Relaxed structures from a DFT study of GaMe3 adsorbed on bare GaAs(110)

They can include metastable forms and reference structures, such as a clean host or a free molecule. Learned potentials proposed many of the starting structures, and made any amorphous part.

A slab (As30C3Ga31H9), relaxed in r2SCAN+rVV10 with the first 24 atoms held:
73
Lattice="11.9803 0 0 0 11.2952 0 0 0 29" pbc="T T F"
As 1.997 1.584 5
As 5.99 1.583 5.001
As 9.984 1.584 5
As 1.997 7.231 5
As 5.99 7.231 5
As 9.984 7.231 5
Ga 0 0.397 5.671
Ga 3.993 0.396 5.671
Ga 7.987 0.396 5.671
Ga 0 6.044 5.671
Ga 3.993 6.044 5.671
Ga 7.987 6.044 5.671
Ga 1.996 2.787 7.159
Ga 5.99 2.787 7.159
Ga 9.984 2.787 7.159
As 0 4.211 7.239
As 3.993 4.21 7.239
As 7.987 4.21 7.239
Ga 1.997 8.434 7.158
Ga 5.99 8.434 7.159
Ga 9.984 8.434 7.158
As 0 9.858 7.238
As 3.994 9.858 7.238
As 7.987 9.858 7.238
As 1.993 1.432 9.233
As 5.99 1.424 9.228
As 9.987 1.432 9.234
Ga 0.001 5.64 9.239
Ga 3.993 5.652 9.226
Ga 7.988 5.653 9.225
As 1.994 7.078 9.233
As 5.99 7.084 9.231
As 9.988 7.079 9.233
Ga 0 11.288 9.235
Ga 3.987 11.293 9.232
Ga 7.994 11.292 9.232
As 0 4.211 11.243
As 3.989 4.236 11.215
As 7.992 4.236 11.214
As 0.001 9.844 11.224
As 3.991 9.841 11.214
As 7.99 9.841 11.215
Ga 2.006 2.795 11.299
Ga 5.99 2.827 11.259
Ga 9.975 2.796 11.299
Ga 1.994 8.412 11.32
Ga 5.99 8.415 11.319
Ga 9.987 8.413 11.32
Ga 0 0.383 12.781
Ga 3.926 0.356 12.79
Ga 8.055 0.355 12.792
Ga 0 6.045 12.821
Ga 3.992 5.981 12.916
Ga 7.989 5.983 12.914
As 5.99 1.493 13.358
As 1.98 1.588 13.471
As 10 1.589 13.472
As 1.992 7.232 13.483
As 5.99 7.245 13.458
As 9.989 7.232 13.483
H 4.167 4.105 14.059
H 7.823 4.104 14.051
C 4.345 4.185 15.143
C 7.637 4.201 15.131
H 4.538 5.22 15.439
H 7.429 5.238 15.41
Ga 5.998 3.105 15.499
H 3.435 3.836 15.632
H 8.548 3.872 15.632
H 5.128 1.139 16.91
H 6.9 1.141 16.893
C 6.014 1.776 16.945
H 6.023 2.284 17.913

A slab (As30C3Ga31H9), relaxed in r2SCAN+rVV10 with the first 24 atoms held:
73
Lattice="11.9803 0 0 0 11.2952 0 0 0 29" pbc="T T F"
As 1.997 1.584 5
As 5.99 1.583 5.001
As 9.984 1.584 5
As 1.997 7.231 5
As 5.99 7.231 5
As 9.984 7.231 5
Ga 0 0.397 5.671
Ga 3.993 0.396 5.671
Ga 7.987 0.396 5.671
Ga 0 6.044 5.671
Ga 3.993 6.044 5.671
Ga 7.987 6.044 5.671
Ga 1.996 2.787 7.159
Ga 5.99 2.787 7.159
Ga 9.984 2.787 7.159
As 0 4.211 7.239
As 3.993 4.21 7.239
As 7.987 4.21 7.239
Ga 1.997 8.434 7.158
Ga 5.99 8.434 7.159
Ga 9.984 8.434 7.158
As 0 9.858 7.238
As 3.994 9.858 7.238
As 7.987 9.858 7.238
As 1.992 1.421 9.229
As 5.997 1.399 9.2
As 9.98 1.422 9.223
Ga 11.979 5.648 9.231
Ga 3.99 5.662 9.222
Ga 7.991 5.655 9.226
As 1.992 7.088 9.231
As 5.991 7.091 9.242
As 9.986 7.085 9.231
Ga 3.985 11.284 9.237
Ga 11.972 11.283 9.239
Ga 8.002 11.263 9.267
Ga 6.002 2.819 11.188
As 3.985 4.207 11.2
As 8.01 4.204 11.209
As 11.961 4.197 11.208
As 4.003 9.85 11.241
As 11.965 9.856 11.24
Ga 9.98 2.732 11.312
Ga 1.982 2.793 11.282
Ga 1.987 8.443 11.303
Ga 9.945 8.446 11.3
Ga 6.043 8.45 11.321
As 7.995 9.921 11.297
Ga 3.869 0.393 12.791
Ga 11.936 0.401 12.803
Ga 3.981 6.036 12.771
Ga 7.998 6.028 12.79
Ga 11.979 6.026 12.772
As 6.025 1.415 13.218
Ga 8.144 0.001 13.349
As 1.939 1.609 13.468
As 9.991 1.607 13.47
As 1.99 7.22 13.452
As 5.986 7.191 13.462
As 9.992 7.214 13.453
H 8.408 3.922 14.619
H 3.398 3.992 14.588
Ga 5.896 3.314 14.721
H 7.01 9.693 15.012
C 7.936 10.27 15.018
H 8.774 9.583 15.143
C 4.178 3.999 15.352
C 7.617 3.979 15.37
H 4.292 5.002 15.767
H 7.526 4.998 15.75
H 7.922 10.966 15.86
H 3.819 3.337 16.147
H 7.943 3.335 16.194

A slab (As30C3Ga31H9), relaxed in r2SCAN+rVV10 with the first 24 atoms held:
73
Lattice="11.9803 0 0 0 11.2952 0 0 0 29" pbc="T T F"
As 1.997 1.584 5
As 5.99 1.583 5.001
As 9.984 1.584 5
As 1.997 7.231 5
As 5.99 7.231 5
As 9.984 7.231 5
Ga 0 0.397 5.671
Ga 3.993 0.396 5.671
Ga 7.987 0.396 5.671
Ga 0 6.044 5.671
Ga 3.993 6.044 5.671
Ga 7.987 6.044 5.671
Ga 1.996 2.787 7.159
Ga 5.99 2.787 7.159
Ga 9.984 2.787 7.159
As 0 4.211 7.239
As 3.993 4.21 7.239
As 7.987 4.21 7.239
Ga 1.997 8.434 7.158
Ga 5.99 8.434 7.159
Ga 9.984 8.434 7.158
As 0 9.858 7.238
As 3.994 9.858 7.238
As 7.987 9.858 7.238
As 2.004 1.399 9.2
As 5.988 1.422 9.223
As 9.98 1.421 9.229
Ga 7.987 5.647 9.23
Ga 3.998 5.655 9.226
Ga 11.978 5.662 9.223
As 1.999 7.091 9.242
As 5.993 7.085 9.232
As 9.98 7.088 9.231
Ga 7.98 11.283 9.239
Ga 11.973 11.283 9.238
Ga 4.01 11.263 9.267
Ga 2.01 2.819 11.188
As 4.019 4.203 11.209
As 7.969 4.197 11.208
As 11.974 4.207 11.2
As 0.011 9.85 11.241
As 7.974 9.855 11.239
Ga 5.989 2.731 11.312
Ga 9.972 2.792 11.282
Ga 2.051 8.45 11.321
Ga 5.954 8.446 11.3
Ga 9.976 8.442 11.303
As 4.003 9.92 11.296
Ga 7.945 0.401 12.803
Ga 11.859 0.393 12.791
Ga 4.008 6.027 12.79
Ga 7.988 6.025 12.772
Ga 11.971 6.036 12.771
As 2.035 1.413 13.217
Ga 4.155 0 13.35
As 6.001 1.607 13.47
As 9.929 1.608 13.468
As 1.996 7.191 13.461
As 6.002 7.213 13.453
As 9.98 7.219 13.452
H 4.42 3.921 14.623
H 11.388 3.984 14.582
Ga 1.907 3.312 14.719
H 3.027 9.69 15.014
C 3.951 10.269 15.018
H 4.791 9.584 15.144
C 0.188 3.998 15.346
C 3.627 3.975 15.372
H 0.301 5.004 15.754
H 3.535 4.993 15.755
H 3.936 10.965 15.86
H 11.812 3.341 16.146
H 3.951 3.329 16.194

A slab (As30C3Ga31H9), relaxed in r2SCAN+rVV10 with the first 24 atoms held:
73
Lattice="11.9803 0 0 0 11.2952 0 0 0 29" pbc="T T F"
As 1.997 1.584 5
As 5.99 1.583 5.001
As 9.984 1.584 5
As 1.997 7.231 5
As 5.99 7.231 5
As 9.984 7.231 5
Ga 0 0.397 5.671
Ga 3.993 0.396 5.671
Ga 7.987 0.396 5.671
Ga 0 6.044 5.671
Ga 3.993 6.044 5.671
Ga 7.987 6.044 5.671
Ga 1.996 2.787 7.159
Ga 5.99 2.787 7.159
Ga 9.984 2.787 7.159
As 0 4.211 7.239
As 3.993 4.21 7.239
As 7.987 4.21 7.239
Ga 1.997 8.434 7.158
Ga 5.99 8.434 7.159
Ga 9.984 8.434 7.158
As 0 9.858 7.238
As 3.994 9.858 7.238
As 7.987 9.858 7.238
As 1.999 1.422 9.223
As 5.982 1.399 9.2
As 9.988 1.421 9.229
Ga 0.001 5.648 9.23
Ga 3.988 5.656 9.226
Ga 7.989 5.662 9.222
As 1.994 7.086 9.232
As 5.988 7.091 9.242
As 9.988 7.088 9.231
Ga 0.007 11.283 9.239
Ga 7.994 11.284 9.237
Ga 3.977 11.263 9.267
Ga 5.977 2.818 11.189
As 0.018 4.198 11.208
As 3.969 4.204 11.208
As 7.994 4.207 11.2
As 7.976 9.849 11.24
As 0.014 9.856 11.24
Ga 1.998 2.733 11.312
Ga 9.996 2.793 11.281
Ga 2.034 8.447 11.301
Ga 9.992 8.442 11.302
Ga 5.936 8.45 11.321
As 3.985 9.922 11.298
Ga 0.042 0.402 12.803
Ga 8.109 0.392 12.789
Ga 0 6.026 12.772
Ga 3.98 6.027 12.79
Ga 7.997 6.036 12.77
As 5.954 1.414 13.218
Ga 3.831 0.004 13.35
As 1.986 1.611 13.469
As 10.038 1.609 13.467
As 1.987 7.213 13.453
As 5.993 7.192 13.462
As 9.988 7.22 13.452
H 3.572 3.918 14.622
H 8.58 3.986 14.587
Ga 6.084 3.311 14.724
H 4.941 9.676 15.01
C 4.028 10.271 15.018
H 3.175 9.601 15.146
C 4.363 3.975 15.373
C 7.803 3.998 15.353
H 4.453 4.994 15.754
H 7.689 5.003 15.763
H 4.058 10.967 15.86
H 4.036 3.331 16.196
H 8.162 3.339 16.15

The free adsorbate (C3GaH9), relaxed in r2SCAN+rVV10:
13
C3GaH9
Ga -0.002 0.008 0.015
C -1.702 0.818 -0.53
H -1.94 0.492 -1.547
H -1.645 1.907 -0.552
H -2.531 0.518 0.11
C 0.007 -1.62 1.107
H -0.017 -1.335 2.163
H 0.907 -2.217 0.954
H -0.869 -2.243 0.923
C 1.692 0.81 -0.56
H 2.498 0.618 0.15
H 1.99 0.361 -1.512
H 1.609 1.885 -0.721
